Relaxed structures from a DFT study of these cases:
- (cyclopentadienyl)tris(dimethylamido)hafnium adsorbed on amorphous Si2N2O with 1.7 NH2, 3.4 OH and 3.4 NH per nm²
- the reaction O-H* + HfCp(NMe2)3 → O-Hf(C5H5)(NMe2)2* + HNMe2 (HfCp(NMe2)3 = (cyclopentadienyl)tris(dimethylamido)hafnium) on amorphous Si2N2O with 1.7 NH2, 3.4 OH and 3.4 NH per nm²
- the reaction N-H* + HfCp(NMe2)3 → N-Hf(C5H5)(NMe2)2* + HNMe2 (HfCp(NMe2)3 = (cyclopentadienyl)tris(dimethylamido)hafnium) on amorphous Si2N2O with 1.7 NH2, 3.4 OH and 3.4 NH per nm²
- the reaction O-H* + HfCp(NMe2)3 → O-Hf(NMe2)3* + CpH (HfCp(NMe2)3 = (cyclopentadienyl)tris(dimethylamido)hafnium) on amorphous Si2N2O with 1.7 NH2, 3.4 OH and 3.4 NH per nm²

They can include metastable forms and reference structures, such as a clean host or a free molecule. Learned potentials proposed many of the starting structures, and made any amorphous part.

A slab (C11H47HfN41O18Si35), relaxed in r2SCAN+rVV10 with the first 43 atoms held:
153
Lattice="10.922 0 0 0.0679 10.7905 0 0 0 35" pbc="T T F"
H 0.708 9.594 6
H 10.115 7.177 6.79
N 0.896 10.101 6.853
H 7.608 5.787 6.981
H 4.85 7.588 7.139
H 3.106 3.447 7.18
H 0.412 4.178 7.15
H 6.426 8.573 7.28
H 3.903 5.499 7.486
H 7.761 3.693 7.649
O 9.733 1.228 7.785
H 4.053 0.94 7.923
N 7.094 8.241 7.956
Si 10.594 10.637 7.956
N 2.712 3.195 8.079
Si 4.576 6.609 8.206
Si 7.427 6.565 8.23
Si 10.137 7.73 8.165
N 9.49 9.339 8.226
N 7.232 0.273 8.261
Si 1.631 9.395 8.302
H 3.095 9.39 8.338
N 7.762 3.068 8.436
Si 1.142 3.917 8.402
H 6.286 0.528 8.525
Si 8.35 1.5 8.583
N 0.922 7.84 8.628
Si 3.59 1.934 8.909
Si 7.85 9.495 8.861
N 6.018 6.035 9.082
N 8.939 6.819 9.06
N 0.775 10.541 9.269
N 3.588 7.161 9.469
O 0.424 2.97 9.571
N 1.164 5.246 9.554
Si 1.85 6.815 9.665
O 4.874 2.335 9.835
O 2.588 1.441 10.069
Si 8.107 3.356 10.133
N 8.503 1.684 10.304
N 9.365 4.446 10.44
Si 9.002 6.091 10.548
Si 0.161 4.258 10.594
Si 1.455 0.442 10.61
N 7.651 9.656 10.614
Si 6.16 5.465 10.726
N 6.688 3.829 10.952
Si 3.834 7.177 11.187
Si 7.768 0.535 11.253
Si 5.571 2.566 11.287
O 10.335 6.605 11.295
N 2.102 7.255 11.348
O 2.446 10.035 11.272
N 7.521 6.309 11.381
O 4.794 5.89 11.495
N 0.429 1.039 11.893
N 6.273 1.112 11.964
O 4.395 8.373 12.137
Si 1.801 8.779 12.067
N 0.13 9.107 12.077
O 4.608 3.375 12.295
N 0.407 4.017 12.329
Si 7.956 9.213 12.33
N 8.797 10.729 12.536
Si 10.415 7.642 12.554
Si 10.462 10.612 12.691
Si 0.829 2.414 12.875
Si 7.983 6.412 13.024
N 8.815 7.91 12.973
N 2.457 2.245 13.304
N 6.641 9.346 13.441
Si 5.939 0.195 13.456
Si 3.678 3.392 13.588
Si 3.99 8.987 13.649
Si 10.731 5.077 13.708
N 0.353 6.746 13.71
N 2.312 8.678 13.716
N 4.325 10.695 13.727
N 8.967 5.158 13.762
O 3.163 4.834 14.098
O 10.932 2.135 14.29
N 6.837 6.448 14.265
O 10.712 10.464 14.317
Si 3.261 1.136 14.374
O 6.602 1.052 14.689
Si 6.438 8.099 14.716
Si 1.371 7.678 14.775
N 4.357 2.445 14.871
O 6.746 3.775 15.013
Si 7.704 5.091 15.001
N 4.766 8.231 14.953
Si 0.358 0.848 15.243
N 0.584 4.576 15.159
Si 5.993 2.376 15.413
H 4.235 7.488 15.403
N 2.055 0.615 15.455
H 0.335 3.654 15.485
Si 2.227 5.013 15.455
H 10.77 9.091 15.549
N 2.338 6.677 15.788
O 0.51 8.484 15.91
O 7.329 8.455 16.037
H 2.328 10.583 16.012
H 3.344 3.376 16.395
H 7.743 7.678 16.441
N 8.309 5.438 16.557
H 9.302 5.634 16.609
O 10.564 0.929 16.676
O 2.789 4.118 16.695
H 2.176 6.911 16.761
N 6.193 2.154 17.089
H 8.051 4.851 17.339
H 0.223 0.914 17.486
H 6.142 1.217 17.46
H 8.76 2.585 17.714
H 5.824 2.823 17.746
H 2.838 1.381 17.917
H 8.29 0.432 17.989
H 0.306 3.598 18.032
H 2.09 9.903 18.016
H 8.6 9.489 18.054
C 9.176 2.969 18.633
C 8.318 10.362 18.654
C 10.479 3.494 18.805
C 2.376 1.55 18.9
H 2.168 2.615 18.986
H 0.649 9.519 18.962
C 1.556 10.124 18.952
H 7.276 10.205 18.978
N 1.166 0.755 19.058
H 3.126 1.285 19.661
H 2.21 9.796 19.774
N 9.207 10.524 19.792
C 8.528 2.993 19.892
Hf 10.388 1.302 20.127
H 7.527 2.639 20.094
H 9.423 8.44 20.062
C 10.637 3.844 20.165
H 0.604 4.258 20.619
C 9.15 9.34 20.633
C 9.433 3.531 20.841
H 8.133 9.173 21.02
H 9.833 9.427 21.478
H 2.13 0.625 21.677
H 9.243 3.675 21.894
N 0.083 0.906 22.021
C 1.424 0.676 22.507
H 9.031 1.128 22.715
C 10.045 0.981 23.101
H 1.558 10.521 23.065
H 1.757 1.476 23.187
H 10.033 0.051 23.689
H 10.263 1.807 23.796

A slab (H24N38O18Si35), relaxed in r2SCAN+rVV10 with the first 43 atoms held:
115
Lattice="10.922 0 0 0.0679 10.7905 0 0 0 35" pbc="T T F"
H 0.708 9.594 6
H 10.115 7.177 6.79
N 0.896 10.101 6.853
H 7.608 5.787 6.981
H 4.85 7.588 7.139
H 3.106 3.447 7.18
H 0.412 4.178 7.15
H 6.426 8.573 7.28
H 3.903 5.499 7.486
H 7.761 3.693 7.649
O 9.733 1.228 7.785
H 4.053 0.94 7.923
N 7.094 8.241 7.956
Si 10.594 10.637 7.956
N 2.712 3.195 8.079
Si 4.576 6.609 8.206
Si 7.427 6.565 8.23
Si 10.137 7.73 8.165
N 9.49 9.339 8.226
N 7.232 0.273 8.261
Si 1.631 9.395 8.302
H 3.095 9.39 8.338
N 7.762 3.068 8.436
Si 1.142 3.917 8.402
H 6.286 0.528 8.525
Si 8.35 1.5 8.583
N 0.922 7.84 8.628
Si 3.59 1.934 8.909
Si 7.85 9.495 8.861
N 6.018 6.035 9.082
N 8.939 6.819 9.06
N 0.775 10.541 9.269
N 3.588 7.161 9.469
O 0.424 2.97 9.571
N 1.164 5.246 9.554
Si 1.85 6.815 9.665
O 4.874 2.335 9.835
O 2.588 1.441 10.069
Si 8.107 3.356 10.133
N 8.503 1.684 10.304
N 9.365 4.446 10.44
Si 9.002 6.091 10.548
Si 0.161 4.258 10.594
Si 1.458 0.439 10.609
N 7.653 9.66 10.61
Si 6.164 5.467 10.73
N 6.687 3.829 10.953
Si 3.831 7.171 11.188
Si 7.767 0.538 11.257
Si 5.567 2.568 11.288
O 10.336 6.609 11.291
N 2.101 7.253 11.347
O 2.449 10.032 11.269
N 7.524 6.309 11.392
O 4.796 5.887 11.497
N 0.433 1.039 11.888
N 6.268 1.113 11.973
O 4.386 8.365 12.143
Si 1.805 8.778 12.067
N 0.134 9.108 12.075
O 4.591 3.363 12.291
N 0.418 4.021 12.322
Si 7.959 9.207 12.315
N 8.797 10.727 12.537
Si 10.424 7.639 12.555
Si 10.465 10.613 12.683
Si 0.831 2.421 12.866
Si 8.008 6.412 13.036
N 8.825 7.916 12.974
N 2.449 2.235 13.33
Si 5.913 0.172 13.441
N 6.624 9.33 13.4
Si 3.684 3.373 13.6
Si 10.741 5.072 13.719
N 0.362 6.741 13.707
N 2.306 8.675 13.719
Si 3.98 8.972 13.658
N 4.301 10.68 13.74
N 8.981 5.155 13.765
O 3.196 4.822 14.109
O 10.899 2.147 14.26
N 6.87 6.457 14.294
O 10.716 10.47 14.313
Si 3.244 1.126 14.406
O 6.589 0.963 14.722
Si 6.442 8.099 14.693
O 6.805 3.688 14.801
Si 1.374 7.669 14.781
N 4.38 2.411 14.869
Si 7.682 5.053 14.984
N 4.775 8.217 14.955
N 0.625 4.563 15.144
Si 0.335 0.88 15.226
Si 6.033 2.364 15.359
H 4.249 7.473 15.409
N 2.018 0.666 15.511
Si 2.257 5.01 15.465
H 10.784 9.085 15.529
H 0.333 3.698 15.569
N 2.357 6.678 15.783
O 0.516 8.483 15.909
O 7.394 8.479 15.974
H 7.435 9.419 16.174
H 2.279 10.71 16.169
H 3.367 3.386 16.455
N 8.049 5.222 16.623
H 9.554 1.048 16.652
O 10.514 0.994 16.661
O 2.826 4.146 16.717
H 2.206 6.91 16.759
H 8.508 6.069 16.928
N 6.364 2.296 17.033
H 8.357 4.423 17.155
H 6.027 1.509 17.567
H 6.241 3.146 17.565

A slab (H24N38O18Si35), relaxed in r2SCAN+rVV10 with the first 43 atoms held:
115
Lattice="10.922 0 0 0.0679 10.7905 0 0 0 35" pbc="T T F"
H 0.708 9.594 6
H 10.115 7.177 6.79
N 0.896 10.101 6.853
H 7.608 5.787 6.981
H 4.85 7.588 7.139
H 3.106 3.447 7.18
H 0.412 4.178 7.15
H 6.426 8.573 7.28
H 3.903 5.499 7.486
H 7.761 3.693 7.649
O 9.733 1.228 7.785
H 4.053 0.94 7.923
N 7.094 8.241 7.956
Si 10.594 10.637 7.956
N 2.712 3.195 8.079
Si 4.576 6.609 8.206
Si 7.427 6.565 8.23
Si 10.137 7.73 8.165
N 9.49 9.339 8.226
N 7.232 0.273 8.261
Si 1.631 9.395 8.302
H 3.095 9.39 8.338
N 7.762 3.068 8.436
Si 1.142 3.917 8.402
H 6.286 0.528 8.525
Si 8.35 1.5 8.583
N 0.922 7.84 8.628
Si 3.59 1.934 8.909
Si 7.85 9.495 8.861
N 6.018 6.035 9.082
N 8.939 6.819 9.06
N 0.775 10.541 9.269
N 3.588 7.161 9.469
O 0.424 2.97 9.571
N 1.164 5.246 9.554
Si 1.85 6.815 9.665
O 4.874 2.335 9.835
O 2.588 1.441 10.069
Si 8.107 3.356 10.133
N 8.503 1.684 10.304
N 9.365 4.446 10.44
Si 9.002 6.091 10.548
Si 0.161 4.258 10.594
Si 1.458 0.439 10.61
N 7.651 9.661 10.608
Si 6.164 5.467 10.729
N 6.688 3.83 10.952
Si 3.832 7.169 11.187
Si 7.766 0.539 11.256
Si 5.568 2.57 11.286
O 10.336 6.607 11.293
N 2.101 7.252 11.348
O 2.45 10.032 11.27
N 7.523 6.311 11.392
O 4.795 5.886 11.496
N 0.432 1.037 11.892
N 6.27 1.117 11.972
O 4.391 8.363 12.141
Si 1.807 8.777 12.068
N 0.137 9.107 12.076
O 4.589 3.37 12.281
N 0.411 4.017 12.326
Si 7.958 9.208 12.312
N 8.797 10.726 12.533
Si 10.423 7.64 12.555
Si 10.463 10.609 12.684
Si 0.829 2.418 12.872
Si 8.003 6.416 13.037
N 8.824 7.918 12.971
N 2.451 2.236 13.321
Si 5.919 0.178 13.443
N 6.626 9.335 13.399
Si 3.684 3.376 13.59
Si 10.732 5.075 13.718
N 0.358 6.744 13.712
N 2.314 8.67 13.719
Si 3.989 8.971 13.655
N 4.306 10.679 13.728
N 8.974 5.158 13.765
O 3.188 4.821 14.104
O 10.918 2.133 14.279
N 6.867 6.465 14.296
O 10.703 10.457 14.316
Si 3.254 1.126 14.388
O 6.586 0.969 14.724
Si 6.452 8.112 14.698
O 6.786 3.697 14.79
Si 1.381 7.664 14.78
N 4.378 2.414 14.856
Si 7.672 5.053 14.982
N 4.781 8.223 14.959
N 0.61 4.563 15.145
Si 0.345 0.85 15.224
Si 6.03 2.368 15.359
H 4.262 7.469 15.403
N 2.036 0.631 15.488
H 0.326 3.677 15.53
Si 2.246 4.998 15.458
H 10.778 9.064 15.558
N 2.357 6.665 15.783
O 0.542 8.487 15.92
O 7.411 8.506 15.967
H 2.297 10.595 16.046
H 7.58 9.447 16.073
H 3.395 3.386 16.416
O 10.469 0.913 16.635
N 8.035 5.208 16.623
O 2.803 4.104 16.698
H 2.198 6.895 16.758
H 8.515 6.037 16.942
N 6.315 2.321 17.035
H 8.292 4.39 17.154
H 0.068 1.092 17.419
H 6.11 1.488 17.563
H 6.133 3.148 17.584

A slab (C9H40HfN40O18Si35), relaxed in r2SCAN+rVV10 with the first 43 atoms held:
143
Lattice="10.922 0 0 0.0679 10.7905 0 0 0 35" pbc="T T F"
H 0.708 9.594 6
H 10.115 7.177 6.79
N 0.896 10.101 6.853
H 7.608 5.787 6.981
H 4.85 7.588 7.139
H 3.106 3.447 7.18
H 0.412 4.178 7.15
H 6.426 8.573 7.28
H 3.903 5.499 7.486
H 7.761 3.693 7.649
O 9.733 1.228 7.785
H 4.053 0.94 7.923
N 7.094 8.241 7.956
Si 10.594 10.637 7.956
N 2.712 3.195 8.079
Si 4.576 6.609 8.206
Si 7.427 6.565 8.23
Si 10.137 7.73 8.165
N 9.49 9.339 8.226
N 7.232 0.273 8.261
Si 1.631 9.395 8.302
H 3.095 9.39 8.338
N 7.762 3.068 8.436
Si 1.142 3.917 8.402
H 6.286 0.528 8.525
Si 8.35 1.5 8.583
N 0.922 7.84 8.628
Si 3.59 1.934 8.909
Si 7.85 9.495 8.861
N 6.018 6.035 9.082
N 8.939 6.819 9.06
N 0.775 10.541 9.269
N 3.588 7.161 9.469
O 0.424 2.97 9.571
N 1.164 5.246 9.554
Si 1.85 6.815 9.665
O 4.874 2.335 9.835
O 2.588 1.441 10.069
Si 8.107 3.356 10.133
N 8.503 1.684 10.304
N 9.365 4.446 10.44
Si 9.002 6.091 10.548
Si 0.161 4.258 10.594
Si 1.457 0.44 10.61
N 7.651 9.662 10.609
Si 6.164 5.468 10.728
N 6.688 3.831 10.951
Si 3.832 7.171 11.188
Si 7.769 0.54 11.258
Si 5.569 2.571 11.286
O 10.336 6.606 11.292
N 2.101 7.252 11.347
O 2.448 10.032 11.271
N 7.523 6.31 11.39
O 4.796 5.888 11.495
N 0.431 1.036 11.892
N 6.273 1.12 11.974
O 4.387 8.364 12.146
Si 1.804 8.777 12.068
N 0.134 9.105 12.074
O 4.594 3.375 12.282
N 0.405 4.016 12.327
Si 7.959 9.209 12.312
N 8.798 10.726 12.536
Si 10.421 7.639 12.554
Si 10.466 10.609 12.689
Si 0.824 2.415 12.874
Si 8 6.415 13.036
N 8.822 7.916 12.972
N 2.45 2.245 13.311
Si 5.92 0.18 13.442
N 6.627 9.338 13.399
Si 3.682 3.383 13.586
Si 10.731 5.074 13.717
N 0.357 6.739 13.708
N 2.308 8.67 13.721
Si 3.982 8.977 13.658
N 4.308 10.684 13.722
N 8.97 5.162 13.776
O 3.195 4.83 14.106
O 10.912 2.132 14.282
N 6.853 6.464 14.284
O 10.715 10.457 14.313
Si 3.249 1.13 14.378
O 6.588 0.972 14.728
Si 6.446 8.111 14.69
O 6.793 3.699 14.83
Si 1.368 7.668 14.778
N 4.376 2.421 14.853
Si 7.666 5.068 14.991
N 4.777 8.231 14.963
N 0.616 4.556 15.143
Si 0.334 0.853 15.25
Si 6.021 2.367 15.363
H 0.39 3.619 15.44
H 4.257 7.479 15.409
N 2.037 0.648 15.47
Si 2.248 5.008 15.456
H 10.774 9.089 15.513
N 2.34 6.673 15.791
O 0.493 8.475 15.9
O 7.408 8.502 15.96
H 7.61 9.44 16.039
H 2.321 10.698 16.128
H 3.368 3.373 16.404
N 8.012 5.274 16.628
O 10.54 0.908 16.67
O 2.819 4.12 16.699
H 2.174 6.9 16.765
H 8.484 6.111 16.936
N 6.278 2.295 17.055
H 8.209 4.485 17.222
H 6.011 1.448 17.537
H 10.475 3.927 17.459
H 5.983 3.098 17.593
H 2.918 9.729 17.834
H 8.159 0.167 18.008
H 1.199 9.36 18.069
C 10.475 3.483 18.444
H 8.094 9.238 18.401
Hf 10.83 0.986 18.639
C 2.087 9.773 18.558
H 8.357 2.817 18.713
H 3.795 0.953 18.792
C 8.372 10.22 18.807
N 1.794 0.342 19.033
H 1.681 3.652 19.018
C 9.359 2.916 19.112
C 0.68 3.34 19.277
N 9.747 10.231 19.269
H 2.359 9.101 19.386
C 3.016 0.892 19.57
H 7.661 10.461 19.615
H 9.776 8.232 19.937
H 2.862 1.895 19.964
C 9.981 9.25 20.301
H 3.419 0.263 20.377
C 9.799 2.441 20.373
C 0.265 2.691 20.468
H 0.097 9.286 20.636
H 9.187 1.948 21.114
H 9.337 9.416 21.179
H 0.897 2.423 21.302

A slab (C9H40HfN40O18Si35), relaxed in r2SCAN+rVV10 with the first 43 atoms held:
143
Lattice="10.922 0 0 0.0679 10.7905 0 0 0 35" pbc="T T F"
H 0.708 9.594 6
H 10.115 7.177 6.79
N 0.896 10.101 6.853
H 7.608 5.787 6.981
H 4.85 7.588 7.139
H 3.106 3.447 7.18
H 0.412 4.178 7.15
H 6.426 8.573 7.28
H 3.903 5.499 7.486
H 7.761 3.693 7.649
O 9.733 1.228 7.785
H 4.053 0.94 7.923
N 7.094 8.241 7.956
Si 10.594 10.637 7.956
N 2.712 3.195 8.079
Si 4.576 6.609 8.206
Si 7.427 6.565 8.23
Si 10.137 7.73 8.165
N 9.49 9.339 8.226
N 7.232 0.273 8.261
Si 1.631 9.395 8.302
H 3.095 9.39 8.338
N 7.762 3.068 8.436
Si 1.142 3.917 8.402
H 6.286 0.528 8.525
Si 8.35 1.5 8.583
N 0.922 7.84 8.628
Si 3.59 1.934 8.909
Si 7.85 9.495 8.861
N 6.018 6.035 9.082
N 8.939 6.819 9.06
N 0.775 10.541 9.269
N 3.588 7.161 9.469
O 0.424 2.97 9.571
N 1.164 5.246 9.554
Si 1.85 6.815 9.665
O 4.874 2.335 9.835
O 2.588 1.441 10.069
Si 8.107 3.356 10.133
N 8.503 1.684 10.304
N 9.365 4.446 10.44
Si 9.002 6.091 10.548
Si 0.161 4.258 10.594
Si 1.456 0.441 10.61
N 7.656 9.655 10.606
Si 6.163 5.466 10.729
N 6.687 3.828 10.952
Si 3.831 7.17 11.187
Si 7.769 0.534 11.25
Si 5.57 2.564 11.287
O 10.335 6.608 11.294
N 2.1 7.253 11.346
O 2.448 10.032 11.268
N 7.525 6.306 11.392
O 4.792 5.882 11.495
N 0.432 1.038 11.894
N 6.265 1.103 11.951
O 4.39 8.365 12.139
Si 1.804 8.778 12.065
N 0.134 9.107 12.084
O 4.611 3.348 12.315
N 0.413 4.017 12.327
Si 7.96 9.207 12.311
N 8.796 10.724 12.532
Si 10.423 7.637 12.558
Si 10.463 10.613 12.691
Si 0.825 2.416 12.879
Si 8.002 6.415 13.037
N 8.823 7.916 12.977
N 2.449 2.234 13.328
Si 5.915 0.177 13.426
N 6.621 9.332 13.391
Si 3.681 3.367 13.608
Si 10.744 5.071 13.722
N 0.367 6.737 13.705
N 2.313 8.672 13.714
Si 3.985 8.977 13.653
N 4.304 10.686 13.733
N 8.984 5.169 13.784
O 3.198 4.822 14.109
O 10.894 2.146 14.274
N 6.85 6.448 14.279
O 10.702 10.472 14.321
Si 3.234 1.117 14.407
O 6.592 0.996 14.679
Si 6.442 8.098 14.68
O 6.803 3.679 14.799
Si 1.382 7.668 14.772
N 4.354 2.414 14.905
Si 7.683 5.039 14.974
N 4.776 8.219 14.953
N 0.623 4.562 15.154
Si 0.307 0.879 15.258
Si 6.01 2.367 15.358
H 4.25 7.468 15.395
H 10.836 9.135 15.442
N 2.007 0.656 15.49
H 0.341 3.674 15.536
Si 2.255 5.01 15.459
N 2.352 6.677 15.786
O 0.503 8.495 15.876
O 7.4 8.508 15.949
H 7.578 9.452 16.011
H 2.265 10.759 16.213
H 3.452 3.431 16.39
N 8.151 5.131 16.598
O 10.495 0.951 16.67
O 2.841 4.127 16.696
H 2.203 6.914 16.76
H 8.598 5.979 16.919
N 6.197 2.368 17.061
H 7.493 4.784 17.284
H 7.14 2.229 17.404
H 5.567 1.787 17.596
H 9.745 3.719 17.814
H 10.387 9.209 17.783
H 3.718 0.199 17.899
H 8.665 8.969 18.082
H 2.885 1.723 18.243
H 1.442 3.608 18.368
H 2.734 8.881 18.416
C 3.045 0.707 18.612
Hf 10.87 0.888 18.637
C 9.628 9.156 18.573
C 10.184 3.295 18.707
N 1.862 10.777 18.75
C 0.648 3.235 19
H 9.871 8.273 19.183
C 2.124 9.412 19.164
H 1.198 8.853 19.299
N 9.597 10.368 19.382
H 3.588 0.768 19.57
H 8.417 2.551 19.839
C 9.487 2.68 19.77
H 7.579 10.12 19.933
H 2.679 9.378 20.114
C 0.802 2.592 20.253
C 8.567 10.285 20.389
C 10.44 2.24 20.725
H 1.738 2.383 20.749
H 8.452 0.407 20.981
H 8.747 9.444 21.073
H 10.228 1.72 21.646

A slab (H24N38O18Si35), relaxed in r2SCAN+rVV10 with the first 43 atoms held:
115
Lattice="10.922 0 0 0.0679 10.7905 0 0 0 35" pbc="T T F"
H 0.708 9.594 6
H 10.115 7.177 6.79
N 0.896 10.101 6.853
H 7.609 5.787 6.981
H 4.85 7.588 7.139
H 3.106 3.447 7.18
H 0.412 4.178 7.151
H 6.426 8.573 7.28
H 3.903 5.499 7.486
H 7.761 3.693 7.649
O 9.733 1.228 7.785
H 4.053 0.94 7.923
N 7.094 8.241 7.956
Si 10.594 10.637 7.956
N 2.712 3.195 8.079
Si 4.576 6.609 8.206
Si 7.427 6.565 8.23
Si 10.137 7.73 8.165
N 9.49 9.339 8.226
N 7.232 0.273 8.261
Si 1.631 9.395 8.302
H 3.095 9.39 8.338
N 7.762 3.069 8.436
Si 1.142 3.917 8.402
H 6.286 0.528 8.525
Si 8.35 1.501 8.583
N 0.922 7.84 8.628
Si 3.59 1.934 8.909
Si 7.85 9.495 8.861
N 6.018 6.035 9.082
N 8.939 6.819 9.06
N 0.775 10.541 9.269
N 3.588 7.161 9.469
O 0.424 2.97 9.571
N 1.164 5.246 9.554
Si 1.85 6.815 9.665
O 4.874 2.335 9.835
O 2.588 1.441 10.069
Si 8.107 3.356 10.133
N 8.503 1.684 10.305
N 9.365 4.446 10.44
Si 9.002 6.091 10.548
Si 0.161 4.258 10.594
Si 1.458 0.44 10.608
N 7.652 9.656 10.614
Si 6.161 5.466 10.729
N 6.686 3.828 10.954
Si 3.834 7.177 11.188
Si 7.765 0.535 11.253
Si 5.567 2.564 11.289
O 10.337 6.606 11.291
N 2.103 7.256 11.347
O 2.45 10.036 11.27
N 7.522 6.309 11.387
O 4.795 5.89 11.498
N 0.431 1.041 11.884
N 6.265 1.106 11.964
O 4.391 8.375 12.141
Si 1.806 8.781 12.067
N 0.134 9.107 12.07
O 4.6 3.36 12.302
N 0.421 4.018 12.322
Si 7.957 9.213 12.329
Si 10.422 7.64 12.55
N 8.798 10.73 12.535
Si 10.465 10.613 12.677
Si 0.832 2.416 12.867
Si 7.998 6.415 13.03
N 8.824 7.914 12.973
N 2.451 2.229 13.328
N 6.637 9.343 13.435
Si 5.926 0.189 13.457
Si 3.678 3.375 13.602
Si 10.745 5.073 13.706
N 0.362 6.741 13.701
N 2.309 8.681 13.718
Si 3.986 8.98 13.659
N 8.981 5.153 13.753
N 4.312 10.689 13.76
O 3.173 4.822 14.102
O 10.904 2.147 14.263
N 6.871 6.454 14.292
O 10.725 10.467 14.304
Si 3.243 1.13 14.418
O 6.61 1.04 14.684
Si 6.445 8.102 14.719
Si 1.373 7.674 14.774
N 4.359 2.429 14.89
O 6.731 3.768 14.942
N 4.772 8.211 14.949
Si 7.717 5.062 14.987
Si 0.33 0.874 15.229
N 0.602 4.575 15.155
Si 6.006 2.374 15.398
H 4.242 7.468 15.4
N 2.014 0.676 15.52
H 0.33 3.683 15.538
Si 2.244 5.013 15.463
H 10.78 9.092 15.516
N 2.348 6.68 15.782
O 0.495 8.473 15.899
O 7.335 8.517 16.027
H 2.281 10.742 16.202
H 3.333 3.371 16.432
H 7.758 7.774 16.473
N 8.317 5.285 16.563
H 9.291 5.543 16.649
H 9.544 0.883 16.652
O 10.502 0.966 16.659
O 2.819 4.147 16.711
H 2.203 6.919 16.757
N 6.292 2.178 17.068
H 8.062 4.627 17.284
H 6.231 1.243 17.443
H 5.91 2.841 17.726

A slab (C9H40HfN40O18Si35), relaxed in r2SCAN+rVV10 with the first 43 atoms held:
143
Lattice="10.922 0 0 0.0679 10.7905 0 0 0 35" pbc="T T F"
H 0.708 9.594 6
H 10.115 7.177 6.79
N 0.896 10.101 6.853
H 7.609 5.787 6.981
H 4.85 7.588 7.139
H 3.106 3.447 7.18
H 0.412 4.178 7.151
H 6.426 8.573 7.28
H 3.903 5.499 7.486
H 7.761 3.693 7.649
O 9.733 1.228 7.785
H 4.053 0.94 7.923
N 7.094 8.241 7.956
Si 10.594 10.637 7.956
N 2.712 3.195 8.079
Si 4.576 6.609 8.206
Si 7.427 6.565 8.23
Si 10.137 7.73 8.165
N 9.49 9.339 8.226
N 7.232 0.273 8.261
Si 1.631 9.395 8.302
H 3.095 9.39 8.338
N 7.762 3.069 8.436
Si 1.142 3.917 8.402
H 6.286 0.528 8.525
Si 8.35 1.501 8.583
N 0.922 7.84 8.628
Si 3.59 1.934 8.909
Si 7.85 9.495 8.861
N 6.018 6.035 9.082
N 8.939 6.819 9.06
N 0.775 10.541 9.269
N 3.588 7.161 9.469
O 0.424 2.97 9.571
N 1.164 5.246 9.554
Si 1.85 6.815 9.665
O 4.874 2.335 9.835
O 2.588 1.441 10.069
Si 8.107 3.356 10.133
N 8.503 1.684 10.305
N 9.365 4.446 10.44
Si 9.002 6.091 10.548
Si 0.161 4.258 10.594
Si 1.458 0.441 10.606
N 7.651 9.654 10.614
Si 6.163 5.467 10.731
N 6.686 3.828 10.953
Si 3.837 7.18 11.184
Si 7.763 0.534 11.251
Si 5.568 2.565 11.289
O 10.34 6.606 11.286
N 2.105 7.257 11.346
O 2.452 10.036 11.265
N 7.522 6.309 11.396
O 4.797 5.894 11.501
N 0.435 1.042 11.885
N 6.263 1.104 11.959
O 4.399 8.386 12.124
Si 1.807 8.782 12.059
N 0.136 9.108 12.071
O 4.602 3.364 12.303
N 0.433 4.017 12.319
Si 7.96 9.21 12.328
Si 10.422 7.64 12.546
N 8.8 10.729 12.531
Si 10.465 10.615 12.674
Si 0.843 2.415 12.865
Si 7.999 6.406 13.045
N 8.826 7.91 12.972
N 2.459 2.227 13.333
N 6.648 9.346 13.443
Si 5.935 0.197 13.461
Si 3.69 3.369 13.611
Si 3.995 8.984 13.644
N 8.989 5.136 13.729
Si 10.747 5.072 13.693
N 0.368 6.741 13.697
N 2.318 8.683 13.706
N 4.322 10.688 13.768
O 3.177 4.814 14.118
O 10.914 2.152 14.264
N 6.906 6.462 14.34
O 10.724 10.475 14.303
Si 3.255 1.132 14.427
O 6.616 1.059 14.673
Si 6.451 8.113 14.727
Si 1.384 7.675 14.757
N 4.374 2.426 14.891
N 4.765 8.183 14.924
O 6.762 3.783 14.98
Si 7.78 5.064 15.032
Si 0.336 0.878 15.228
N 0.591 4.58 15.157
H 4.231 7.404 15.301
Si 6.023 2.39 15.416
N 2.018 0.673 15.525
H 0.326 3.675 15.515
Si 2.236 5.006 15.467
H 10.804 9.116 15.472
N 2.342 6.676 15.775
O 0.514 8.499 15.872
O 7.294 8.606 16.042
H 2.281 10.731 16.198
H 9.519 5.4 16.357
H 3.377 3.417 16.503
N 8.532 5.214 16.539
H 9.529 0.903 16.611
O 10.489 0.968 16.652
O 2.785 4.151 16.735
H 2.246 6.937 16.749
H 7.317 7.957 16.762
H 4.979 6.391 16.922
N 6.202 2.208 17.085
H 6.088 1.305 17.515
H 5.783 4.925 17.484
H 10.637 7.292 17.528
H 6.682 2.869 17.691
C 5.375 5.891 17.813
H 5.378 8.529 18.188
Hf 8.102 5.632 18.523
H 4.527 5.657 18.469
N 6.382 6.699 18.496
C 10.208 7.022 18.482
H 9.368 2.947 18.612
H 8.848 8.733 18.859
H 0.223 5.054 18.954
C 5.805 7.926 19.001
H 8.16 1.78 19.143
C 10.468 5.849 19.235
C 9.256 7.788 19.187
N 7.576 3.808 19.317
C 8.59 2.769 19.36
H 6.56 8.526 19.509
H 4.996 7.714 19.714
H 5.987 2.611 20.032
H 5.771 4.355 20.237
H 9.074 2.701 20.347
C 6.51 3.552 20.262
C 9.684 5.901 20.416
C 8.928 7.096 20.381
H 8.218 7.416 21.13
H 9.654 5.151 21.192
H 6.887 3.469 21.293
